Relaxed structures from a DFT study of interstitial H near the interface of Al2O3 on Al0.25Ga0.75N(0001)

They can include metastable forms and reference structures, such as a clean host or a free molecule. Learned potentials proposed many of the starting structures, and made any amorphous part.

A periodic cell (Al71Ga56H5N75O79, charge -1), relaxed in r2SCAN:
286
Lattice="11.4785 0 0 -0.4415 11.47 0 -0.3357 -0.4538 23.5157" pbc="T T T"
N 5.561 3.172 0.033
N 8.69 2.382 0.125
N 2.521 3.996 0.101
N 10.941 4.789 0.096
N 7.844 5.485 0.072
N 0.797 10.097 0.067
N 0.347 1.68 0.166
N 4.707 6.278 0.217
N 1.738 7.101 0.247
N 6.921 8.582 0.194
N 6.532 0.149 0.316
N 10.041 7.833 0.337
N 3.95 9.321 0.257
N 9.115 10.915 0.34
Al 5.17 1.447 0.728
Ga 2.183 2.163 0.695
Ga 10.449 2.994 0.721
Ga 7.334 3.71 0.695
Ga 4.295 4.449 0.795
Ga 1.217 5.271 0.777
Ga 9.578 5.981 0.838
Ga 6.538 6.749 0.797
Ga 2.565 10.619 0.765
Ga 10.958 11.357 0.835
Al 8.276 0.709 0.886
Al 3.483 7.567 0.854
Ga 0.355 8.356 0.862
Ga 8.67 9.084 0.916
Al 5.665 9.826 0.871
N 2.207 2.102 2.62
N 10.416 2.943 2.636
N 5.182 1.376 2.672
N 7.359 3.721 2.69
N 4.262 4.47 2.749
N 1.245 5.388 2.69
N 6.517 6.782 2.749
N 3.404 7.56 2.739
N 2.558 10.645 2.724
N 8.227 0.66 2.763
N 9.628 5.982 2.786
N 0.387 8.33 2.801
N 8.727 9.082 2.83
N 5.661 9.879 2.756
N 10.952 11.411 2.772
Al 6.501 0.17 3.347
Al 3.45 0.912 3.32
Ga 8.701 2.464 3.341
Ga 5.6 3.191 3.325
Ga 0.385 1.816 3.383
Ga 2.42 3.937 3.374
Ga 11.023 4.661 3.402
Ga 7.842 5.486 3.364
Ga 4.734 6.254 3.357
Al 1.679 7.063 3.365
Ga 10.072 7.781 3.388
Ga 6.953 8.565 3.412
Ga 3.87 9.352 3.355
Ga 0.796 10.14 3.402
Ga 9.177 10.896 3.398
H 0.804 3.452 3.982
N 6.517 0.169 5.251
N 3.4 0.888 5.252
N 8.783 2.466 5.313
N 5.651 3.203 5.291
N 7.802 5.537 5.324
N 4.796 6.312 5.321
N 1.662 7.024 5.275
N 10.029 7.835 5.345
N 3.837 9.378 5.311
N 0.295 1.667 5.377
N 2.588 3.981 5.36
N 10.896 4.72 5.395
N 6.985 8.553 5.367
N 0.825 10.11 5.355
N 9.162 10.824 5.357
Ga 8.285 0.673 5.925
Ga 5.168 1.423 5.901
Ga 2.086 2.189 5.946
Ga 7.42 3.721 5.918
Ga 4.338 4.503 5.91
Ga 9.594 6.025 5.934
Al 6.526 6.798 5.913
Ga 3.423 7.568 5.917
Ga 0.346 8.312 5.936
Al 8.73 9.078 5.934
Ga 5.63 9.858 5.918
Al 2.546 10.626 5.926
Ga 11.382 -0.11 5.98
Al 10.507 2.947 5.958
Ga 1.219 5.234 5.952
N 6.532 6.8 7.807
N 8.75 9.089 7.837
N 2.567 10.597 7.833
N -0.061 -0.074 7.948
N 8.285 0.697 7.894
N 5.16 1.436 7.861
N 2.06 2.216 7.941
N 10.495 2.893 7.879
N 7.442 3.689 7.882
N 4.284 4.49 7.86
N 1.252 5.217 7.945
N 9.609 6.011 7.886
N 3.431 7.614 7.878
N 0.347 8.303 7.895
N 5.584 9.865 7.873
Ga 5.634 3.225 8.447
Ga 4.759 6.293 8.422
Ga 6.962 8.608 8.444
Ga 6.502 0.183 8.502
Ga 3.395 0.913 8.513
Al 0.331 1.675 8.542
Al 8.749 2.438 8.471
Al 2.577 3.96 8.478
Ga 10.904 4.712 8.503
Ga 7.837 5.514 8.474
Ga 1.678 7.041 8.51
Ga 10.056 7.787 8.513
Al 3.854 9.368 8.473
Ga 0.809 10.081 8.542
Ga 9.191 10.874 8.509
N 4.768 6.272 10.346
N 8.775 2.454 10.361
N 5.606 3.259 10.389
N 2.656 3.97 10.397
N 7.81 5.526 10.429
N 6.938 8.687 10.384
N 3.855 9.405 10.376
N 6.46 0.194 10.47
N 3.369 0.878 10.491
N 0.303 1.671 10.502
N 10.874 4.687 10.486
N 1.693 7.02 10.492
N 10.062 7.752 10.466
N 0.853 10.034 10.514
N 9.21 10.874 10.461
Ga 7.406 3.705 10.924
Ga 1.235 5.188 10.887
Ga 5.124 1.503 11.033
Al 10.459 2.92 11.047
Al 4.384 4.553 10.987
Ga 6.503 6.855 10.964
Ga 3.494 7.589 10.979
Ga 8.746 9.097 11.007
Al 5.596 9.897 10.992
Ga 8.276 0.673 11.073
Ga 2.085 2.219 11.063
Ga 0.341 8.247 11.149
Al 2.554 10.589 11.118
Ga -0.06 -0.193 11.186
Ga 9.541 5.998 11.175
H 8.296 0.68 12.608
O 1.167 4.979 12.723
O 6.6 7.326 12.734
O 5.342 9.892 12.736
O 7.34 3.359 12.762
O 4.742 4.753 12.753
O 3.874 7.469 12.786
O 9.066 8.95 12.833
O 4.738 2.012 12.859
O 10.41 2.962 12.877
O 2.595 10.774 12.918
O 1.874 2.412 12.992
O 9.006 6.095 13.014
O -0.245 10.716 12.996
O 0.235 7.866 13.057
Al 5.693 3.379 13.63
Al 8.159 7.631 13.561
Al 0.52 3.55 13.669
Al 5.324 8.276 13.701
Al 8.766 2.838 13.751
Al 3.989 6.02 13.805
Al 0.837 6.361 13.784
Al 4.174 10.72 13.836
Al 3.32 2.16 13.991
Al 10.575 9.181 13.951
Al 1.142 11.149 14.189
O 8.688 1.27 14.629
O -0.363 5.339 14.599
O 2.406 6.159 14.656
O 5.545 0.387 14.824
O 4.143 3.536 14.847
Al 9.335 5.69 14.8
O 6.966 8.548 14.76
O 5.102 6.758 14.924
O 4.247 9.291 14.871
O 3.095 0.689 15.007
O 9.603 7.589 14.992
O 0.438 0.796 15.057
O 6.682 2.901 15.095
O 9.028 3.937 15.059
O 0.754 9.646 15.127
O 9.477 10.182 15.124
Al 10.168 0.436 15.259
Al 7.043 1.076 15.443
O 0.867 3.345 15.403
O 7.524 5.837 15.525
Al 8.004 9.531 15.85
Al 6.511 7.22 16.015
Al 7.497 4.125 16.187
Al -0.113 4.731 16.332
Al 4.508 0.748 16.363
Al 2.355 6.345 16.425
O 7.266 10.999 16.415
Al 0.556 1.918 16.554
Al 4.35 3.858 16.591
Al 4.031 9.02 16.563
O 2.515 8.093 16.732
O 10.309 1.271 16.781
O 9.746 5.681 16.817
Al 0.992 9.109 16.777
O 0.737 6.137 16.878
Al 9.652 7.463 16.912
O 6.15 1.329 17.046
O 7.988 8.154 16.983
O 3.816 2.263 17.139
O 5.931 4.416 17.232
O 5.315 7.939 17.224
O 3.267 5.11 17.288
O 10.808 8.773 17.299
O 3.953 10.652 17.299
O -0.207 3.399 17.547
O 8.487 3.692 17.669
Al 7.162 0.278 17.94
O 1.506 1.307 17.986
Al 9.611 2.375 17.954
O 1.569 9.8 18.363
Al 9.074 5.241 18.559
O 8.485 1.1 18.653
Al 3.282 2.234 18.829
O 9.723 7.115 18.858
Al 5.068 7.574 18.948
Al 10.272 9.196 18.979
Al 1.518 -0.092 19.1
Al 5.889 4.544 19.06
O 5.9 10.694 19.093
O 2.102 3.586 19.199
Al 2.926 5.214 19.247
O 8.674 10.009 19.196
Al 4.083 10.558 19.22
O -0.637 10.911 19.181
Al 0.275 3.36 19.334
O 4.647 5.913 19.294
O 3.738 8.719 19.252
O 1.684 6.555 19.358
O 3.402 0.517 19.463
O 10.558 2.051 19.48
O 4.783 3.193 19.527
O 10.639 4.839 19.48
Al 1.942 8.359 19.53
Al 9.843 0.38 19.565
O 7.525 5.124 19.572
Al -0.187 6.567 19.694
Al 7.107 9.593 19.733
O 6.493 8.002 19.811
O 0.118 8.419 19.951
O 1.581 -0.353 21.01
O 6.689 1.977 21.192
O 0.538 3.528 21.204
O 3.043 5.031 21.167
O 3.983 10.511 21.178
O 9.278 0.511 21.284
O 2.045 8.584 21.347
O 3.389 2.196 21.405
Al 5.212 2.845 21.433
O 5.786 4.671 21.419
O 10.803 6.277 21.449
Al 3.183 0.363 21.546
O 8.918 3.751 21.456
Al 7.584 5.038 21.528
O 7.234 9.664 21.501
O 8.014 6.834 21.608
O 4.815 7.544 21.598
O 10.014 9.186 21.618
Al 0.469 9.516 21.64
Al 10.577 4.453 21.714
Al 8.304 2.021 21.759
Al 2.228 3.55 21.751
Al 6.619 7.981 21.769
Al 4.46 5.799 21.873
Al 3.667 8.912 21.915
Al 9.623 7.447 22.03
Al 8.744 10.386 22.042
H 0 1.185 22.661
H 1.376 6.703 22.744
H 6.225 -0.325 22.806
N 3.167 0.412 23.502

A periodic cell (Al71Ga56H5N75O79, net moment 1 μB), relaxed in r2SCAN:
286
Lattice="11.4785 0 0 -0.4415 11.47 0 -0.3357 -0.4538 23.5157" pbc="T T T"
N 3.484 0.884 0.004
N 5.571 3.176 0.027
N 8.713 2.396 0.148
N 2.521 3.999 0.112
N 10.942 4.793 0.113
N 7.837 5.492 0.065
N 0.796 10.089 0.061
N 0.34 1.678 0.182
N 4.705 6.293 0.195
N 6.915 8.59 0.183
N 6.534 0.157 0.301
N 1.728 7.079 0.277
N 10.035 7.841 0.326
N 3.941 9.329 0.254
N 9.107 10.918 0.327
Al 5.173 1.452 0.706
Ga 2.167 2.175 0.7
Ga 10.465 3.004 0.746
Ga 7.34 3.717 0.684
Ga 4.316 4.465 0.751
Ga 1.213 5.251 0.803
Ga 9.563 5.997 0.809
Ga 6.532 6.761 0.777
Al 3.479 7.573 0.843
Ga 2.56 10.625 0.76
Ga 10.949 11.336 0.803
Al 8.276 0.716 0.877
Ga 0.349 8.351 0.851
Ga 8.66 9.089 0.899
Al 5.66 9.834 0.858
N 5.183 1.37 2.64
N 2.115 2.159 2.668
N 10.5 2.968 2.701
N 7.384 3.722 2.686
N 4.31 4.509 2.704
N 6.517 6.797 2.734
N 3.388 7.562 2.731
N 5.654 9.886 2.745
N 2.546 10.677 2.724
N 10.938 11.365 2.747
N 8.235 0.678 2.757
N 1.231 5.3 2.757
N 9.603 6.01 2.764
N 0.387 8.305 2.793
N 8.717 9.086 2.816
Al 6.5 0.175 3.335
Al 3.439 0.951 3.333
Ga 0.346 1.693 3.348
Ga 5.62 3.186 3.313
Ga 2.543 3.966 3.334
Ga 4.745 6.289 3.347
Ga 3.859 9.367 3.346
Ga 8.721 2.472 3.352
Ga 10.942 4.742 3.378
Ga 7.822 5.497 3.356
Al 1.675 7.042 3.374
Ga 10.062 7.803 3.38
Ga 6.945 8.575 3.404
Ga 0.804 10.115 3.394
Ga 9.155 10.886 3.39
H 3.868 2.651 4.157
N 6.514 0.174 5.239
N 3.393 0.873 5.277
N 0.306 1.717 5.31
N 8.781 2.471 5.313
N 5.657 3.214 5.296
N 2.525 3.983 5.31
N 10.918 4.702 5.341
N 7.806 5.542 5.312
N 4.789 6.31 5.308
N 1.657 7.034 5.274
N 10.027 7.835 5.333
N 3.833 9.379 5.3
N 0.816 10.12 5.343
N 9.165 10.834 5.345
N 6.982 8.557 5.357
Ga 8.279 0.676 5.925
Ga 5.175 1.421 5.913
Al 10.5 2.953 5.947
Ga 7.424 3.733 5.924
Ga 4.315 4.506 5.896
Ga 9.599 6.023 5.92
Al 6.524 6.802 5.909
Ga 3.423 7.574 5.915
Ga 0.338 8.322 5.936
Al 8.728 9.082 5.93
Ga 5.626 9.863 5.914
Al 2.541 10.611 5.933
Ga 11.382 -0.087 5.96
Ga 2.086 2.186 5.954
Ga 1.207 5.259 5.955
N 4.267 4.491 7.836
N 6.53 6.803 7.798
N 8.749 9.093 7.827
N 2.562 10.598 7.832
N -0.062 -0.055 7.92
N 8.282 0.701 7.885
N 5.158 1.44 7.86
N 2.053 2.223 7.929
N 10.495 2.899 7.86
N 7.44 3.696 7.878
N 1.246 5.223 7.932
N 9.614 6.008 7.864
N 3.429 7.618 7.869
N 0.343 8.311 7.887
N 5.581 9.871 7.864
Ga 5.627 3.232 8.441
Ga 4.755 6.295 8.416
Ga 6.959 8.613 8.441
Ga 6.5 0.186 8.506
Ga 3.392 0.915 8.513
Al 0.326 1.684 8.546
Al 8.748 2.442 8.467
Al 2.569 3.966 8.481
Ga 10.902 4.715 8.508
Ga 7.837 5.521 8.471
Ga 1.675 7.05 8.509
Ga 10.054 7.789 8.508
Al 3.853 9.372 8.475
Ga 0.802 10.09 8.54
Ga 9.191 10.879 8.501
N 4.765 6.276 10.336
N 8.775 2.46 10.352
N 5.602 3.267 10.379
N 2.651 3.976 10.392
N 7.81 5.532 10.42
N 6.936 8.693 10.376
N 3.853 9.41 10.372
N 9.211 10.879 10.448
N 6.458 0.2 10.468
N 3.365 0.886 10.485
N 0.3 1.678 10.496
N 10.873 4.692 10.481
N 1.69 7.026 10.484
N 10.059 7.755 10.456
N 0.847 10.041 10.505
Ga 7.404 3.71 10.919
Ga 1.233 5.197 10.891
Ga 5.121 1.51 11.031
Al 10.456 2.925 11.049
Al 4.381 4.559 10.987
Ga 6.501 6.86 10.961
Ga 3.492 7.593 10.978
Ga 8.745 9.102 11.002
Al 5.594 9.902 10.993
Ga 8.277 0.678 11.069
Ga 2.082 2.225 11.067
Ga 0.337 8.253 11.147
Al 2.55 10.595 11.115
Ga -0.064 -0.188 11.187
Ga 9.538 6.005 11.176
H 8.307 0.678 12.603
O 4.743 4.762 12.747
O 1.165 4.989 12.721
O 6.598 7.334 12.728
O 5.339 9.898 12.733
O 7.338 3.362 12.754
O 3.871 7.472 12.781
O 9.066 8.955 12.825
O 4.733 2.023 12.852
O 10.407 2.972 12.875
O 2.591 10.781 12.912
O 1.869 2.422 12.989
O 9.004 6.101 13.009
O 0.233 7.873 13.049
O -0.247 10.724 12.992
Al 5.691 3.387 13.627
Al 8.157 7.639 13.559
Al 0.514 3.563 13.671
Al 5.321 8.282 13.699
Al 8.762 2.846 13.751
Al 3.987 6.024 13.804
Al 0.836 6.371 13.785
Al 4.17 10.727 13.833
Al 10.573 9.188 13.95
Al 3.317 2.169 13.989
Al 1.14 11.156 14.188
O 8.687 1.276 14.625
O -0.363 5.346 14.597
O 2.404 6.167 14.656
O 5.543 0.396 14.818
O 4.141 3.547 14.841
Al 9.335 5.697 14.797
O 6.965 8.555 14.757
O 5.102 6.765 14.92
O 4.243 9.298 14.868
O 3.094 0.694 15
O 9.602 7.596 14.987
O 0.436 0.802 15.058
O 6.682 2.91 15.089
O 9.028 3.945 15.058
O 0.75 9.65 15.122
O 9.474 10.189 15.12
Al 10.165 0.442 15.26
Al 7.042 1.084 15.439
O 0.865 3.352 15.404
O 7.524 5.846 15.522
Al 8 9.541 15.847
Al 6.509 7.228 16.013
Al 7.497 4.134 16.183
Al -0.115 4.739 16.332
Al 4.508 0.756 16.356
Al 2.353 6.353 16.425
O 7.264 11.008 16.414
Al 0.553 1.926 16.553
Al 4.348 3.868 16.585
Al 4.029 9.029 16.559
O 2.513 8.101 16.735
O 10.308 1.278 16.783
O 9.746 5.689 16.818
Al 0.99 9.116 16.774
O 0.736 6.144 16.879
Al 9.649 7.472 16.907
O 6.146 1.34 17.04
O 7.986 8.165 16.982
O 3.812 2.272 17.129
O 5.928 4.426 17.228
O 5.31 7.945 17.222
O 3.265 5.117 17.292
O 10.806 8.779 17.298
O 3.949 10.661 17.297
O -0.21 3.408 17.55
O 8.484 3.701 17.668
Al 7.157 0.29 17.937
O 1.51 1.322 17.991
Al 9.606 2.383 17.952
O 1.567 9.808 18.363
Al 9.074 5.247 18.556
O 8.481 1.108 18.654
Al 3.263 2.235 18.811
O 9.722 7.12 18.863
Al 5.063 7.581 18.944
Al 10.27 9.205 18.974
Al 1.515 -0.084 19.099
Al 5.885 4.546 19.052
O 5.895 10.704 19.09
O 2.098 3.592 19.208
Al 2.919 5.221 19.241
O 8.674 10.018 19.204
Al 4.078 10.569 19.215
O -0.639 10.921 19.178
Al 0.271 3.363 19.334
O 4.643 5.918 19.306
O 3.738 8.729 19.259
O 1.681 6.563 19.357
O 3.395 0.527 19.469
O 10.553 2.06 19.482
O 4.783 3.19 19.525
O 10.637 4.843 19.493
Al 1.941 8.366 19.524
Al 9.84 0.389 19.563
O 7.523 5.125 19.572
Al -0.186 6.574 19.692
Al 7.102 9.6 19.72
O 6.494 8.005 19.803
O 0.115 8.429 19.952
O 1.574 -0.347 21.016
O 6.703 1.988 21.21
O 0.535 3.524 21.216
O 3.032 5.039 21.17
O 3.977 10.528 21.188
O 9.284 0.522 21.29
O 2.042 8.585 21.346
O 3.393 2.203 21.421
Al 5.216 2.849 21.412
O 5.784 4.675 21.416
Al 3.174 0.375 21.542
O 8.923 3.762 21.469
Al 7.581 5.043 21.51
O 10.811 6.285 21.457
O 7.224 9.673 21.492
O 8.011 6.839 21.604
O 4.814 7.559 21.592
O 10.011 9.193 21.618
Al 0.466 9.515 21.626
Al 2.228 3.555 21.746
Al 10.581 4.462 21.711
Al 8.321 2.032 21.765
Al 4.459 5.812 21.843
Al 6.616 7.988 21.753
Al 3.662 8.921 21.905
Al 9.621 7.455 22.015
Al 8.736 10.39 22.025
H -0.013 1.199 22.676
H 6.236 -0.325 22.791
H 1.357 6.646 22.772

A periodic cell (Al71Ga56H5N75O79, charge +1), relaxed in r2SCAN:
286
Lattice="11.4785 0 0 -0.4415 11.47 0 -0.3357 -0.4538 23.5157" pbc="T T T"
N 3.498 0.875 0.009
N 5.583 3.177 0.026
N 0.798 10.08 0.045
N 8.727 2.394 0.142
N 2.531 3.992 0.118
N 10.949 4.791 0.105
N 7.845 5.49 0.061
N 0.359 1.677 0.192
N 4.714 6.279 0.196
N 6.926 8.582 0.176
N 3.955 9.313 0.234
N 6.55 0.149 0.287
N 1.736 7.072 0.272
N 10.041 7.836 0.32
N 9.121 10.912 0.319
Al 5.199 1.45 0.678
Ga 2.187 2.17 0.697
Ga 10.476 3.004 0.734
Ga 7.352 3.716 0.668
Ga 2.566 10.595 0.711
Ga 4.325 4.455 0.752
Ga 1.218 5.247 0.79
Ga 9.57 5.994 0.797
Ga 6.541 6.755 0.768
Al 3.49 7.562 0.828
Ga 0.353 8.343 0.835
Al 5.67 9.826 0.838
Ga 10.959 11.331 0.788
Al 8.292 0.712 0.86
Ga 8.668 9.085 0.886
N 5.208 1.381 2.622
N 8.253 0.675 2.742
N 2.171 2.141 2.701
N 10.519 2.964 2.699
N 7.397 3.722 2.677
N 4.308 4.475 2.726
N 6.518 6.789 2.729
N 3.398 7.545 2.722
N 5.662 9.883 2.731
N 2.551 10.625 2.676
N 10.954 11.369 2.742
N 1.237 5.293 2.756
N 9.609 6.008 2.758
N 0.391 8.3 2.783
N 8.724 9.086 2.808
Al 3.492 0.872 3.184
Al 6.523 0.169 3.312
Ga 0.369 1.692 3.327
Ga 8.73 2.469 3.331
Ga 5.64 3.183 3.294
Ga 2.541 3.961 3.317
Ga 7.828 5.497 3.344
Ga 4.75 6.271 3.34
Ga 3.876 9.344 3.324
Ga 10.943 4.743 3.368
Al 1.681 7.041 3.355
Ga 10.066 7.801 3.368
Ga 6.952 8.569 3.39
Ga 0.807 10.107 3.372
Ga 9.168 10.884 3.376
N 3.559 0.82 5.134
H 3.191 1.772 5.13
N 6.561 0.154 5.219
N 0.247 1.729 5.308
N 8.745 2.474 5.297
N 5.627 3.207 5.265
N 2.518 3.975 5.299
N 10.915 4.707 5.339
N 7.802 5.544 5.303
N 4.782 6.304 5.305
N 1.661 7.055 5.26
N 10.033 7.841 5.324
N 6.985 8.554 5.345
N 3.836 9.396 5.283
N 0.825 10.145 5.327
N 9.18 10.832 5.336
Ga 8.303 0.668 5.922
Ga 5.292 1.415 5.909
Al 10.421 2.979 5.945
Ga 7.396 3.744 5.909
Ga 4.315 4.503 5.899
Ga 1.191 5.316 5.95
Ga 9.591 6.036 5.917
Al 6.521 6.803 5.902
Ga 3.429 7.586 5.909
Ga 0.337 8.341 5.929
Al 8.728 9.082 5.922
Ga 5.638 9.857 5.905
Al 2.54 10.615 5.918
Ga 11.376 -0.094 5.971
Ga 1.747 2.463 6.147
N 5.155 1.451 7.84
N 4.258 4.5 7.834
N 6.526 6.811 7.789
N 8.746 9.101 7.819
N 2.559 10.627 7.807
N -0.066 -0.041 7.924
N 8.28 0.709 7.88
N 10.485 2.909 7.856
N 7.428 3.704 7.863
N 1.244 5.237 7.922
N 9.61 6.018 7.859
N 3.425 7.634 7.859
N 0.342 8.328 7.877
N 5.579 9.881 7.851
N 2.018 2.258 7.994
Ga 5.623 3.245 8.447
Ga 4.754 6.312 8.416
Ga 6.957 8.62 8.439
Ga 6.5 0.19 8.509
Ga 3.397 0.927 8.511
Al 8.731 2.453 8.47
Al 2.574 4.014 8.528
Ga 10.893 4.73 8.515
Ga 7.832 5.53 8.47
Ga 1.673 7.072 8.511
Ga 10.051 7.8 8.508
Al 3.852 9.388 8.466
Ga 0.799 10.103 8.543
Ga 9.181 10.881 8.508
Al 0.279 1.682 8.604
N 4.76 6.287 10.332
N 8.769 2.471 10.35
N 5.596 3.278 10.376
N 2.648 3.996 10.413
N 7.806 5.542 10.415
N 6.93 8.704 10.37
N 3.847 9.425 10.359
N 9.205 10.887 10.449
N 6.451 0.212 10.462
N 3.357 0.904 10.47
N 0.286 1.687 10.522
N 10.87 4.702 10.48
N 1.687 7.041 10.478
N 10.056 7.766 10.451
N 0.843 10.055 10.501
Ga 7.399 3.723 10.925
Ga 1.224 5.217 10.906
Ga 5.117 1.522 11.036
Al 4.384 4.574 11
Ga 6.497 6.871 10.962
Ga 3.49 7.608 10.978
Ga 8.738 9.11 11.008
Al 5.588 9.913 10.992
Ga 8.271 0.688 11.073
Ga 2.075 2.24 11.086
Al 10.443 2.941 11.067
Al 2.546 10.608 11.112
Ga -0.073 -0.186 11.204
Ga 9.532 6.018 11.18
Ga 0.332 8.265 11.152
H 8.296 0.683 12.605
O 1.164 5.001 12.726
O 6.598 7.349 12.724
O 5.331 9.912 12.729
O 4.726 2.032 12.847
O 7.333 3.367 12.752
O 4.748 4.774 12.752
O 3.871 7.484 12.776
O 9.067 8.958 12.824
O 10.398 2.987 12.882
O 2.587 10.791 12.902
O 1.864 2.434 12.994
O 9.002 6.106 13.007
O 0.233 7.877 13.046
O -0.248 10.724 12.994
Al 5.689 3.391 13.633
Al 8.156 7.645 13.563
Al 0.504 3.581 13.684
Al 5.323 8.298 13.701
Al 8.751 2.852 13.763
Al 3.99 6.039 13.806
Al 0.838 6.381 13.795
Al 4.162 10.742 13.836
Al 3.312 2.173 13.994
Al 10.572 9.186 13.96
Al 1.141 11.156 14.192
O 8.692 1.276 14.622
O -0.361 5.342 14.595
O 2.409 6.175 14.658
O 5.55 0.406 14.815
O 4.147 3.546 14.84
Al 9.337 5.701 14.799
O 6.968 8.564 14.756
O 5.105 6.78 14.917
O 4.24 9.309 14.865
O 3.102 0.686 14.991
O 9.61 7.598 14.984
O 0.442 0.803 15.062
O 6.695 2.913 15.083
O 9.032 3.951 15.063
O 0.751 9.646 15.119
O 9.476 10.192 15.122
Al 10.169 0.445 15.264
Al 7.049 1.085 15.441
O 0.87 3.356 15.409
O 7.527 5.852 15.518
Al 8.002 9.547 15.851
Al 6.514 7.234 16.012
Al 7.501 4.14 16.185
Al -0.112 4.743 16.337
Al 4.517 0.757 16.356
Al 2.357 6.356 16.428
O 7.268 11.015 16.417
Al 0.556 1.93 16.557
Al 4.349 3.869 16.584
Al 4.033 9.032 16.556
O 2.519 8.104 16.738
O 10.312 1.282 16.785
O 9.749 5.692 16.818
Al 0.993 9.116 16.773
O 0.736 6.154 16.872
Al 9.654 7.474 16.908
O 6.151 1.347 17.041
O 7.991 8.167 16.98
O 3.812 2.271 17.122
O 5.93 4.428 17.223
O 5.314 7.948 17.221
O 3.265 5.116 17.293
O 10.81 8.781 17.298
O 3.955 10.664 17.297
O -0.205 3.413 17.555
O 8.488 3.704 17.67
Al 7.159 0.298 17.94
O 1.517 1.327 17.996
Al 9.608 2.386 17.956
O 1.575 9.81 18.361
Al 9.079 5.249 18.557
O 8.484 1.113 18.659
Al 3.259 2.231 18.8
O 9.728 7.118 18.865
Al 5.07 7.577 18.94
Al 5.889 4.544 19.044
Al 10.274 9.206 18.972
Al 1.52 -0.086 19.099
O 5.9 10.706 19.09
O 2.105 3.59 19.214
Al 2.924 5.219 19.24
O 8.68 10.021 19.204
Al 4.085 10.569 19.21
O -0.632 10.92 19.179
Al 0.278 3.358 19.336
O 4.648 5.915 19.305
O 3.747 8.728 19.267
O 1.687 6.56 19.353
O 3.4 0.527 19.472
O 10.558 2.059 19.483
O 4.787 3.186 19.519
O 10.64 4.839 19.505
Al 1.949 8.364 19.516
Al 9.847 0.388 19.559
O 7.525 5.124 19.569
Al -0.178 6.573 19.69
Al 7.106 9.599 19.714
O 6.501 8.003 19.798
O 0.123 8.43 19.947
O 1.581 -0.349 21.017
O 6.708 1.978 21.213
O 0.543 3.515 21.221
O 3.037 5.036 21.173
O 3.987 10.526 21.187
O 9.294 0.52 21.289
O 2.048 8.58 21.34
O 3.404 2.199 21.429
Al 5.223 2.845 21.394
O 5.792 4.667 21.414
Al 3.184 0.371 21.529
O 8.927 3.759 21.465
Al 7.587 5.039 21.498
O 10.826 6.287 21.459
O 7.229 9.668 21.489
O 8.02 6.832 21.599
O 4.827 7.545 21.589
O 10.015 9.186 21.609
Al 0.469 9.507 21.607
Al 2.236 3.549 21.743
Al 10.588 4.461 21.693
Al 6.626 7.981 21.74
Al 8.33 2.029 21.754
Al 4.468 5.802 21.839
Al 3.675 8.91 21.88
Al 9.628 7.451 22.005
Al 8.744 10.384 22.012
H 0.016 1.203 22.685
H 6.255 -0.337 22.778
H 1.363 6.638 22.766
